Relaxed structures: Cmcm ScGe2(021) on F-43m ZnS(110)

2 cells of ScGe2(021) on 3 of ZnS(110), with [100] along [1-10]; the film is strained by −1.8% and −3.8% in the plane and +1.5% along its normal. The learned potential PET-MAD placed the film on the substrate, for up to three pairs of terminations. DFT then relaxed up to 6 Å on each side of the interface, with the rest of the substrate held and the rest of the film rigid, and the same atoms of each slab alone.

The interface (32 Ge, 30 S, 16 Sc and 30 Zn atoms), relaxed in r2SCAN+rVV10:
108
Lattice="3.7975 0 0 0 16.1114 0 0 0 44.8" pbc="T T F"
S 3.796 4.121 6.672
S 3.796 9.491 6.672
S 3.796 14.861 6.672
Zn 1.896 3.067 7.237
Zn 1.896 8.438 7.237
Zn 1.896 13.809 7.237
Zn 0.002 5.366 8.612
Zn 0.002 10.737 8.612
Zn 0.002 16.107 8.612
S 1.9 1.343 8.714
S 1.9 6.714 8.714
S 1.9 12.084 8.714
Zn 1.9 2.696 10.62
S 0.001 4.047 10.571
Zn 1.9 8.066 10.62
S 0.001 9.418 10.571
Zn 1.9 13.437 10.62
S 0.001 14.788 10.571
Zn 0 0 12.491
S 1.899 1.343 12.491
Zn 0 5.37 12.491
S 1.899 6.713 12.491
Zn 0 10.741 12.491
S 1.899 12.084 12.491
Zn 1.899 2.685 14.389
S 0 4.028 14.389
Zn 1.899 8.056 14.389
S 0 9.398 14.389
Zn 1.899 13.426 14.389
S 0 14.769 14.389
Zn 0 0 16.288
S 1.899 1.343 16.288
Zn 0 5.37 16.288
S 1.899 6.713 16.288
Zn 0 10.741 16.288
S 1.899 12.084 16.288
Zn 1.899 2.685 18.187
S 0 4.028 18.187
Zn 1.899 8.056 18.187
S 0 9.398 18.187
Zn 1.899 13.426 18.187
S 0 14.769 18.187
Zn 0 5.445 20.026
S 1.899 1.321 20.15
S 1.899 6.761 20.083
Zn 0.001 10.719 20.076
S 1.899 12.054 20.054
Zn 0 16.107 20.108
S 0 4.027 21.829
Zn 1.9 13.365 21.93
Zn 1.899 2.748 21.999
Zn 1.899 8.071 22.04
S 0 9.434 21.977
S 0.001 14.693 22.009
Zn 0 5.349 23.694
S 1.899 6.673 23.837
S 1.899 12.076 23.936
Zn 0 10.661 23.953
Zn 0.001 15.093 24.266
S 1.899 2.497 24.358
Ge 1.899 0.351 25.22
Ge 0 8.842 25.541
Ge 1.899 13.508 25.932
Sc 3.797 2.584 26.168
Ge 0 5.286 26.156
Sc 1.898 10.656 26.452
Sc 1.899 7.268 26.681
Sc 0 15.291 26.921
Ge 0 12.482 27.449
Ge 1.899 4.361 27.479
Ge 1.898 1.238 27.752
Ge 0 9.28 27.965
Ge 3.797 6.919 28.796
Ge 1.898 15.007 28.85
Ge 1.899 11.673 29.231
Ge 0.001 3.632 29.298
Sc 3.797 0.908 29.854
Sc 1.898 8.955 29.936
Sc 1.898 5.524 30.245
Sc 3.797 13.557 30.226
Ge 1.901 2.76 30.955
Ge 0.003 10.816 30.955
Ge 3.796 7.548 31.335
Ge 1.897 15.604 31.335
Ge 3.796 5.252 32.293
Ge 1.898 13.308 32.293
Ge 3.795 1.982 32.667
Ge 1.896 10.038 32.667
Sc 1.898 7.287 33.32
Sc 3.796 15.342 33.32
Sc 1.897 3.848 33.675
Sc 3.795 11.904 33.675
Ge 1.903 1.108 34.363
Ge 0.005 9.164 34.363
Ge 3.794 5.976 34.811
Ge 1.895 14.031 34.811
Ge 3.795 3.627 35.71
Ge 1.896 11.683 35.71
Ge 0 0.243 36.173
Ge 1.899 8.299 36.173
Sc 1.897 5.514 36.825
Sc 3.796 13.57 36.825
Sc 1.895 2.133 37.159
Sc 3.793 10.188 37.159
Ge 0.005 7.472 37.726
Ge 1.904 15.528 37.726
Ge 3.793 3.868 38.19
Ge 1.894 11.924 38.19

The strained slab of Cmcm ScGe2(021) alone (32 Ge and 16 Sc atoms), relaxed in r2SCAN+rVV10:
48
Lattice="3.7975 0 0 0 16.1114 0 0 0 25.92" pbc="T T F"
Ge 1.898 0.813 6.56
Ge 3.797 8.868 6.56
Ge 0 5.323 7.053
Ge 1.899 13.379 7.053
Sc 3.797 2.555 7.521
Sc 1.898 10.611 7.521
Sc 1.898 7.258 7.951
Sc 3.797 15.314 7.951
Ge 1.898 4.429 8.521
Ge 0 12.485 8.521
Ge 1.898 1.124 9.018
Ge 3.797 9.18 9.018
Ge 3.797 6.842 9.956
Ge 1.898 14.898 9.956
Ge 0 3.645 10.344
Ge 1.898 11.7 10.344
Sc 3.797 0.897 11.06
Sc 1.898 8.953 11.06
Sc 1.898 5.503 11.448
Sc 3.796 13.559 11.448
Ge 1.901 2.742 12.109
Ge 0.002 10.798 12.109
Ge 3.795 7.53 12.489
Ge 1.897 15.586 12.489
Ge 3.796 5.234 13.447
Ge 1.897 13.29 13.447
Ge 3.795 1.964 13.82
Ge 1.896 10.02 13.82
Sc 1.897 7.269 14.474
Sc 3.796 15.324 14.474
Sc 1.896 3.83 14.828
Sc 3.795 11.886 14.828
Ge 1.903 1.09 15.517
Ge 0.004 9.146 15.517
Ge 3.793 5.958 15.965
Ge 1.895 14.013 15.965
Ge 3.794 3.609 16.864
Ge 1.896 11.665 16.864
Ge 0 0.225 17.327
Ge 1.899 8.281 17.327
Sc 1.897 5.496 17.979
Sc 3.796 13.552 17.979
Sc 1.894 2.115 18.313
Sc 3.793 10.17 18.313
Ge 0.005 7.454 18.88
Ge 1.904 15.51 18.88
Ge 3.792 3.85 19.344
Ge 1.893 11.906 19.344
